Relaxed structures: GeBiTe3

In GeBiTe3, every Ge atom was replaced by Sn or Pb. Each began in the structure of GeBiTe3, and the atoms and the lattice relaxed within its symmetry.

GeBiTe3 (P-31m), relaxed in rev-vdW-DF2 (VASP):
{"group": "P-31m", "cell": {"a": 7.401, "c": 7.13}, "sites": [["Bi", "2c", "1/3", "2/3", 0], ["Ge", "2e", 0, 0, 0.171], ["Te", "6k", 0, 0.3376, 0.2849]]}

SnBiTe3 (P-31m), relaxed in rev-vdW-DF2 (VASP):
{"group": "P-31m", "cell": {"a": 7.549, "c": 7.27}, "sites": [["Bi", "2c", "1/3", "2/3", 0], ["Sn", "2e", 0, 0, 0.1897], ["Te", "6k", 0, 0.3586, 0.2878]]}

PbBiTe3 (P-31m), unstable to distortion according to a learned potential, relaxed in rev-vdW-DF2 (VASP):
{"group": "P-31m", "cell": {"a": 7.668, "c": 7.151}, "sites": [["Bi", "2c", "1/3", "2/3", 0], ["Pb", "2e", 0, 0, 0.2039], ["Te", "6k", 0, 0.3711, 0.2932]]}

PbBiTe3 (P-31m), held on the lattice of GeBiTe3, relaxed in r2SCAN+D3(BJ) (VASP):
{"group": "P-31m", "cell": {"a": 7.356, "c": 7.274}, "sites": [["Bi", "2c", "1/3", "2/3", 0], ["Pb", "2e", 0, 0, 0.1968], ["Te", "6k", 0, 0.3743, 0.2926]]}

PbBiTe3 (P-31m), held on the lattice of GeBiTe3, relaxed in rev-vdW-DF2 (VASP):
{"group": "P-31m", "cell": {"a": 7.404, "c": 7.118}, "sites": [["Bi", "2c", "1/3", "2/3", 0], ["Pb", "2e", 0, 0, 0.2031], ["Te", "6k", 0, 0.3768, 0.3012]]}
